Relaxed structures: amorphous Sn33In30Zn26Ga11 oxide

A learned potential made each cell by melting and quenching, and DFT then relaxed it at 0 K.

A cell of the glass, with its volume free (Ga4In12O60Sn13Zn10), relaxed in r2SCAN+rVV10:
99
Lattice="10.7766 0 0 0 10.7766 0 0 0 10.7766" pbc="T T T"
In 1.067 2.287 0.032
Sn 1.996 7.961 0.34
O 7.074 3.254 0.416
Ga 7.002 5.114 0.45
O 3.032 2.002 0.547
O 9.884 3.44 0.48
O 8.11 0.884 0.68
Zn 3.677 5.088 0.84
O 0.971 6.236 0.792
O 8.525 6.157 0.973
Zn 5.458 7.767 1.008
In 3.996 0.2 1.232
O 5.567 5.659 1.426
O 9.211 8.682 1.549
Zn 9.408 10.565 1.827
O 0.189 1.157 1.852
Ga 7.045 1.934 1.891
O 5.036 9.417 2.245
O 2.196 8.011 2.346
O 5.348 1.528 2.361
In 9.853 3.037 2.472
O 3.221 5.273 2.631
O 6.633 7.669 2.728
Sn 1.429 6.113 2.823
Sn 8.598 7.123 2.909
O 2.922 0.035 3.035
O 0.475 4.33 3.113
O 7.923 0.22 3.228
O 7.955 2.917 3.211
In 5.462 5.823 3.497
O 10.471 6.923 3.525
Sn 1.228 0.84 3.636
Sn 6.676 9.446 3.739
O 7.651 5.531 3.77
In 3.531 8.866 3.778
In 4.29 2.261 3.911
O 2.266 2.571 3.968
O 10.575 10.208 4.162
O 10.445 2.071 4.359
O 5.272 4.008 4.475
O 8.295 8.433 4.516
O 4.298 7.017 4.715
Ga 7.957 4.056 4.871
Sn 9.019 0.694 4.982
Sn 0.977 3.749 5.049
O 1.615 5.699 5.025
O 5.181 9.478 5.069
O 2.084 8.298 5.229
Zn 10.454 6.404 5.393
O 1.92 0.395 5.553
O 9.73 4.599 5.574
O 7.424 10.492 5.826
O 4.811 1.806 5.876
O 8.169 2.304 5.907
Sn 0.784 9.571 5.967
Sn 3.006 6.741 6.277
O 6.964 4.604 6.395
O 2.985 3.696 6.507
Sn 5.014 3.921 6.514
O 10.373 7.899 6.591
Zn 2.647 1.743 6.7
In 8.493 8.845 6.68
O 9.93 10.61 6.713
Ga 5.493 8.675 6.766
O 0.675 2.912 6.852
In 6.474 1.206 7.027
Zn 9.582 3.148 7.111
O 6.951 7.586 7.145
O 4.523 5.732 7.246
O 3.855 8.233 7.48
O 1.742 6.219 7.765
O 1.427 9.565 7.911
Zn 1.844 4.256 8.021
In 7.724 5.64 8
O 5.562 10.173 7.977
O 5.573 2.844 8.175
Zn 0.365 7.343 8.383
O 3.014 1.286 8.545
In 3.418 9.988 8.609
O 7.79 1.104 8.681
O 8.784 3.855 8.677
O 8.728 9.246 8.944
In 10.527 10.315 8.868
O 9.458 6.458 9.135
Zn 4.598 6.066 9.151
O 6.516 5.837 9.608
O 10.394 1.346 9.679
Sn 4.297 2.382 9.69
O 1.168 4.011 9.717
In 6.887 10.342 9.757
O 3.992 4.308 9.941
Sn 8.588 2.376 10.016
O 0.248 8.463 10.1
O 5.261 0.748 10.394
Zn 10.529 5.147 10.378
Sn 8.817 7.858 10.515
O 2.837 9.742 10.627
O 3.784 7.086 10.663
O 6.863 8.504 10.656

A cell of the glass, with its volume free (Ga4In12O60Sn13Zn10), relaxed in r2SCAN+rVV10:
99
Lattice="10.7876 0 0 0 10.7876 0 0 0 10.7876" pbc="T T T"
O 3.469 5.734 0.011
Zn 1.291 6.49 0.239
Sn 1.468 10.036 0.177
O 10.356 9.539 0.272
O 0.933 1.231 0.441
In 7.513 2.867 0.474
Sn 4.04 7.628 0.498
Zn 7.212 5.696 0.611
Zn 4.35 0.244 0.651
O 3.758 2.127 0.683
O 5.863 4.156 0.711
O 5.999 7.248 0.72
O 0.235 5.129 0.952
O 8.631 7.33 0.982
In 9.463 0.455 1.516
Sn 7.077 8.811 1.514
O 5.855 10.491 1.715
O 2.703 10.569 1.724
Sn 4.391 3.673 1.936
O 10.371 2.508 2.121
O 8.357 4.782 2.137
Sn 1.433 1.724 2.324
Sn 9.891 6.13 2.304
O 7.742 1.887 2.408
O 3.801 7.946 2.437
O 2.436 3.548 2.551
O 0.827 7.187 2.666
O 8.279 9.914 2.733
O 0.264 0.002 2.805
Sn 6.255 0.784 3.325
O 4.766 5.1 3.311
O 5.262 2.556 3.411
Sn 9.045 3.26 3.356
O 6.702 8.05 3.371
In 3.125 9.557 3.558
O 10.471 4.748 3.94
In 5.007 7.037 3.878
O 9.338 7.25 3.953
O 4.464 0.192 4.138
O 1.796 1.517 4.284
Ga 8.22 8.716 4.301
In 1.874 4.422 4.435
Sn 0.551 7.599 4.608
O 9.601 1.779 4.737
Sn 0.184 0.301 4.817
O 7.796 3.778 4.842
O 1.505 9.394 4.86
In 5.61 4.052 5.048
O 2.383 6.478 4.988
O 6.933 0.28 5.109
Zn 3.577 1.682 5.074
O 4.272 8.56 5.266
O 9.69 9.556 5.271
O 3.54 3.575 5.564
O 5.342 6.103 5.829
In 9.697 4.885 6.012
In 7.99 1.844 6.097
O 7.46 8.495 6.131
Zn 5.446 10.051 6.096
O 0.826 3.853 6.211
O 10.692 6.735 6.268
Sn 3.521 7.186 6.62
O 3.847 0.628 6.753
O 0.671 0.706 6.759
O 6.18 2.854 6.753
Ga 8.859 9.514 6.964
O 8.075 5.59 7.066
O 9.126 3.204 7.332
Zn 2.417 3.992 7.269
Sn 6.649 6.887 7.26
In 2.216 10.335 7.428
O 8.632 0.444 7.504
Zn 0.063 2.383 7.49
O 2.124 8.328 7.496
O 3.016 5.733 7.906
O 5.023 7.967 7.859
Zn 0.495 7.388 7.958
In 5.066 1.676 8.108
O 6.054 10.561 8.082
In 7.406 3.979 8.324
O 10.009 8.936 8.261
O 5.879 5.406 8.644
O 3.677 3.232 8.736
O 7.46 7.82 8.865
O 0.789 3.435 9.03
Zn 7.866 0.612 9.244
Ga 4.196 5.047 9.201
Ga 6.034 9.079 9.174
O 2.432 0.187 9.41
O 6.598 2.234 9.403
O 10.554 6.665 9.588
In 2.212 2.301 9.978
Zn 10.277 4.555 10.023
Sn 9.204 8.208 9.963
O 8.334 4.521 10.151
O 4.659 9.338 10.403
O 7.631 9.631 10.494
O 8.866 1.448 10.64
O 2.157 8.161 10.749

A cell of the glass, with its volume free (Ga5In11O60Sn13Zn10), relaxed in r2SCAN+rVV10:
99
Lattice="10.7704 0 0 0 10.7704 0 0 0 10.7704" pbc="T T T"
O 0.728 2.865 0.04
O 2.978 4.484 0.064
O 1.781 7.643 0.223
O 4.397 9.858 0.159
O 5.851 4.199 0.442
O 4.981 7.169 0.397
O 9.67 7.537 0.382
Zn 2.574 9.406 0.454
O 1.007 10.604 0.646
Sn 9.431 5.407 0.699
O 7.323 9.316 1.009
In 3.373 6.114 1.215
Zn 2.159 3.02 1.303
O 9.026 3.533 1.253
O 3.896 1.965 1.38
O 7.635 6.254 1.375
Zn 5.456 8.761 1.614
O 6.873 1.985 1.856
Zn 0.726 7.531 1.854
Zn 7.193 0.141 2.169
Sn 5.349 3.314 2.316
O 10.497 5.88 2.269
In 8.492 8.103 2.288
O 2.652 9.584 2.491
Sn 0.671 10.439 2.603
O 4.667 5.188 2.767
Sn 3.703 0.607 2.929
O 2.196 6.583 2.905
O 10.457 8.761 2.88
O 9.773 0.759 2.97
O 5.358 10.318 2.952
O 1.798 3.596 3.076
In 8.675 2.855 3.177
O 5.52 7.735 3.471
O 1.85 0.908 3.637
O 6.863 4.016 3.623
Sn 0.738 5.144 3.781
O 7.708 9.733 3.752
O 4.593 2.2 3.902
O 8.083 6.869 3.924
Sn 6.334 5.889 4.056
In 3.526 7.436 4.251
O 10.201 3.66 4.395
Ga 9.019 0.04 4.602
Ga 5.942 9.438 4.654
O 7.957 1.688 4.796
In 1.049 2.379 4.832
Zn 6.03 1.885 5.184
O 10.636 6.348 5.178
O 4.126 9.173 5.272
O 2.052 4.909 5.387
O 4.769 5.949 5.55
O 10.376 1.086 5.687
O 9.614 9.335 5.744
In 8.867 7.36 5.798
O 2.204 7.548 5.806
O 5.987 0.122 5.888
Sn 3.672 4.089 6.188
O 7.297 5.793 6.229
O 2.578 2.325 6.258
O 6.89 8.485 6.35
Zn 8.962 2.193 6.476
O 5.399 3.204 6.474
O 1.57 10.297 6.657
Sn 1.08 6.206 6.776
Sn 3.014 8.949 6.999
Zn 6.858 4.063 7.308
Sn 5.964 6.88 7.307
Ga 6.974 10.231 7.254
Sn 10.411 10.436 7.261
O 8.521 0.429 7.479
O 0.411 4.441 7.556
Ga 2.343 1.112 7.689
O 8.591 3.511 7.715
O 9.786 6.771 7.765
O 3.136 4.76 7.994
O 4.372 7.837 7.993
O 1.55 7.645 8.19
O 3.554 10.514 8.199
O 0.541 1.221 8.335
Ga 9.526 4.98 8.357
O 5.802 5.228 8.609
O 6.385 10.151 8.995
O 3.134 2.175 9.123
O 6.901 7.504 9.109
O 10.037 9.456 9.079
In 1.551 3.924 9.248
O 6.012 2.294 9.336
In 4.506 3.792 9.459
In 4.744 0.707 9.646
Sn 0.116 7.638 9.568
Zn 5.211 8.602 9.594
O 8.245 4.893 9.846
O 0.043 5.502 9.912
Zn 8.112 9.865 9.993
In 10.629 1.097 10.283
Sn 6.575 6.026 10.453
O 8.64 0.91 10.566
In 7.581 2.71 10.661

A cell of the glass, with its volume free (Ga4In12O61Sn13Zn11), relaxed in r2SCAN+rVV10:
101
Lattice="10.7625 0 0 0 10.7625 0 0 0 10.7625" pbc="T T T"
O 2.695 3.317 0.147
O 3.668 6.036 0.088
O 0.168 4.201 0.224
O 8.048 4.036 0.251
O 0.111 9.77 0.645
O 7.174 0.896 0.726
O 6.63 6.253 0.733
Sn 8.906 10.548 0.82
O 4.542 0.556 0.909
O 1.13 6.627 0.88
O 5.605 3.419 0.966
Zn 9.578 3.163 1.32
Zn 1.819 4.604 1.324
Zn 2.95 1.813 1.389
In 3.023 7.528 1.462
O 8.497 8.647 1.625
In 9.986 7.208 1.67
O 1.028 1.831 1.753
Ga 6.796 4.663 1.837
Sn 5.913 1.722 2.092
O 4.907 8.206 2.071
In 6.82 7.564 2.404
Zn 4.323 9.981 2.414
O 8.325 5.796 2.604
In 0.611 10.745 2.597
O 9.306 0.499 2.707
O 2.436 9.564 2.672
O 4.118 2.103 2.956
O 7.117 3.03 3.062
O 2.035 4.221 3.164
O 5.908 10.751 3.176
O 9.809 3.301 3.266
O 5.805 5.573 3.397
O 10.712 6.26 3.447
Zn 0.889 2.715 3.543
O 2.788 6.956 3.512
O 0.113 9.177 3.993
Zn 8.684 1.713 4.189
Sn 9.3 5.046 4.214
O 7.326 8.501 4.314
O 1.69 1.168 4.428
Sn 1.576 5.625 4.489
Sn 2.077 8.717 4.493
Zn 6.401 4.109 4.648
In 4.615 6.557 4.846
In 3.722 2.023 4.932
O 4.17 8.639 5.016
Sn 6.219 10.032 4.997
In 9.288 8.553 5.146
O 7.446 0.779 5.489
O 8.236 3.92 5.481
O 8.981 6.551 5.629
O 0.4 4.39 5.704
O 3.106 5.161 5.721
O 1.218 7.3 5.661
O 4.707 0.382 5.922
O 5.303 3.113 5.868
O 10.112 1.488 5.969
O 6.064 5.809 6.197
O 2.096 9.855 6.155
Sn 1.215 0.899 6.453
O 2.581 2.358 6.676
O 5.927 9.064 6.812
Ga 3.957 9.462 6.825
Ga 7.727 6.122 6.907
O 8.831 9.345 7.049
In 6.228 1.657 7.094
In 9.523 3.346 7.079
Sn 1.913 4.215 7.28
Zn 5.18 4.482 7.368
Zn 1.661 7.381 7.507
Zn 9.346 0.369 7.556
O 3.6 7.663 7.636
O 8.237 1.895 7.99
O 8.389 4.855 8.137
O 0.509 3.058 8.22
O 0.454 0.285 8.266
O 3.518 4.645 8.34
O 0.978 5.727 8.316
O 3.302 10.353 8.332
O 7.803 7.345 8.407
Sn 7.082 9.29 8.407
O 6.114 0.317 8.813
O 5.799 2.982 8.782
O 0.687 8.245 8.919
Zn 9.582 8.215 8.956
O 5.783 5.68 9.058
Sn 4.387 7.126 9.37
O 5.618 8.696 9.735
O 8.588 9.791 9.664
Sn 1.415 9.88 9.715
In 7.498 2.27 9.914
Sn 7.699 5.737 9.875
Sn 4.45 10.44 9.917
Ga 0.406 5.793 10.037
In 4.449 4.057 10.131
In 0.829 2.282 10.168
O 2.286 0.749 10.383
O 9.503 6.638 10.358
O 3.098 8.817 10.484
O 9.573 1.644 10.718

A cell of the glass, with its volume free (Ga4In12O60Sn13Zn10), relaxed in r2SCAN+rVV10:
99
Lattice="10.7633 0 0 0 10.7633 0 0 0 10.7633" pbc="T T T"
Sn 9.819 3.273 0.043
O 2.501 9.503 0.019
O 5.929 6.037 0.153
O 2.881 6.749 0.215
O 7.809 8.684 0.24
Sn 4.778 2.999 0.592
O 0.531 4.608 0.7
O 8.584 4.77 0.77
In 8.523 10.707 0.913
O 5.155 8.687 1.074
O 3.993 1.211 1.192
In 0.687 9.438 1.227
O 3.555 4.311 1.34
Sn 10.046 6.064 1.487
Zn 5.414 10.582 1.474
O 9.221 2.105 1.614
In 6.71 7.299 1.684
In 3.269 8.159 1.737
O 6.001 3.556 2.071
Zn 1.738 3.864 2.1
O 0.728 7.446 2.177
O 7.056 0.522 2.334
O 1.327 2.005 2.504
O 9.889 10.176 2.52
O 2.16 9.945 2.618
O 8.604 6.831 2.697
In 7.558 2.528 2.939
Sn 2.962 0.973 3.007
Zn 10.429 1.37 3.103
O 5.352 6.402 3.054
Sn 4.484 4.593 3.2
O 6.972 8.713 3.326
O 10.59 5.167 3.351
O 4.658 10.447 3.392
O 3.922 2.608 3.562
O 2.501 4.962 3.567
O 3.014 7.709 3.793
In 9.111 8.718 3.79
Sn 1.369 6.51 3.993
O 7.828 4.057 4.279
Sn 6.519 10.452 4.313
O 9.356 1.665 4.646
Sn 9.033 5.613 4.608
Zn 5.866 7.514 4.582
O 6.511 1.65 4.849
O 10.258 7.341 4.889
In 3.518 9.328 4.965
O 2.968 0.645 5.129
O 5.1 4.275 5.098
O 8.225 9.905 5.257
O 7.449 6.541 5.449
In 4.505 2.2 5.512
O 0.2 9.876 5.578
O 5.506 9.273 5.69
Ga 9.545 0.281 5.902
O 1.602 6.487 5.993
In 8.119 2.883 6.061
Ga 6.135 5.39 6.109
O 9.592 4.443 6.197
O 4.942 6.787 6.405
Zn 1.683 0.266 6.527
O 2.404 9.067 6.727
Sn 0.45 8.081 6.755
O 3.314 3.14 6.996
Zn 3.112 6.122 7.128
O 0.401 1.5 7.246
O 8.471 1.176 7.259
O 6.661 4.157 7.384
Zn 6.108 8.093 7.4
O 5.525 1.617 7.497
O 9.875 6.86 7.703
Ga 10.195 5.045 7.822
O 10.087 9.367 8.012
Sn 4.869 3.41 8.27
In 1.746 2.727 8.413
O 7.208 9.479 8.369
O 2.522 0.228 8.526
O 1.11 4.712 8.494
O 1.674 7.416 8.483
Sn 6.915 0.695 8.584
O 4.138 5.29 8.607
O 7.391 6.937 8.721
Sn 2.756 9.016 8.821
In 10.217 0.569 8.894
O 9.125 4.042 9.019
O 4.583 8.134 8.965
Sn 8.969 8.129 9.232
O 3.558 2.641 9.691
In 7.379 5.078 9.687
O 8.356 1.167 9.921
O 6.138 3.301 9.893
O 0.437 2.073 10.016
Zn 1.301 6.086 9.96
Ga 4.401 6.47 10.009
Zn 6.044 9 10.039
O 5.583 0.225 10.09
Zn 3.54 0.615 10.118
O 10.222 7.035 10.476
O 10.148 9.956 10.515

A cell of the glass, with its volume free (Ga5In11O60Sn13Zn10), relaxed in r2SCAN+rVV10:
99
Lattice="10.7599 0 0 0 10.7599 0 0 0 10.7599" pbc="T T T"
Sn 8.818 4.687 0.079
Zn 5.879 2.529 0.43
O 7.891 2.833 0.431
O 10.244 9.218 0.413
In 5.972 7.088 0.528
O 0.078 3.986 0.661
Sn 1.091 5.798 0.675
O 4.736 3.89 0.87
In 0.811 1.575 1.074
O 6.353 0.647 1.152
In 9.117 7.69 1.168
Sn 1.511 9.022 1.261
Ga 7.955 1.647 1.916
O 8.802 5.55 1.867
O 7.238 7.994 1.939
O 2.347 5.017 2.028
O 4.731 6.773 2.12
O 0.522 7.277 2.082
Ga 4.197 5.057 2.161
O 9.776 1.638 2.343
O 2.296 2.135 2.337
O 3.164 9.524 2.31
O 0.828 10.477 2.577
Ga 5.925 0.013 2.885
O 7.176 2.981 3.002
O 9.364 8.666 3.238
O 7.781 0.245 3.296
Zn 4.069 8.168 3.322
Sn 9.783 10.627 3.403
O 4.795 1.271 3.617
In 8.817 4.285 3.566
In 2.709 0.456 3.724
In 1.886 3.685 3.694
Ga 10.538 6.979 3.835
O 5.661 9.246 3.815
O 4.438 4.374 3.854
O 0.023 5.07 3.886
Sn 7.36 8.15 3.956
O 8.712 6.535 4.343
Sn 5.721 2.886 4.448
O 3.198 7.138 4.677
O 1.775 1.896 4.958
O 6.24 6.814 5.054
O 7.304 4.239 5.205
O 0.461 8.004 5.219
O 9.82 3.136 5.333
Zn 4.531 5.908 5.271
O 10.171 10.695 5.309
O 3.09 9.854 5.391
O 1.929 4.83 5.47
O 7.976 8.92 5.781
O 6.574 1.567 5.927
Ga 0.131 4.588 5.93
O 4.586 3.232 6.079
Sn 7.796 5.984 6.073
Sn 2.26 8.12 6.095
Zn 9.892 8.981 6.23
Zn 7.668 0 6.431
In 0.312 1.467 6.39
Zn 8.208 2.851 6.4
O 9.707 5.748 6.797
Zn 4.505 9.967 6.783
In 2.953 4.082 7.083
O 4.055 5.925 7.285
O 9.023 1.253 7.353
O 0.966 3.322 7.364
O 3.831 0.936 7.582
Sn 5.409 2.201 7.608
O 1.379 6.951 7.646
O 6.246 10.021 7.736
O 7.168 6.585 7.805
O 3.259 8.739 7.847
O 6.978 3.512 7.89
O 0.951 0.077 8.035
Zn 7.483 8.447 8.137
O 9.59 8.723 8.175
Zn 10.298 6.808 8.387
O 4.322 3.609 8.671
In 5.814 5.225 8.674
Sn 2.973 6.965 8.894
Sn 2.74 0.303 9.148
O 9.345 3.941 9.054
In 8.309 2.071 9.201
O 6.093 1.595 9.435
In 0.551 3.323 9.374
Sn 10.215 10.29 9.445
O 8.235 0.009 9.737
O 2.015 5.054 9.699
O 4.568 6.444 9.889
Sn 6.207 10.367 9.896
O 2.243 2.137 10.015
O 6.857 8.494 10.046
O 10.323 1.493 10.102
O 4.244 10.219 10.15
O 10.057 6.398 10.342
Zn 3.356 3.679 10.376
O 7.032 5.474 10.418
O 1.502 10.457 10.615
O 2.022 7.526 10.695
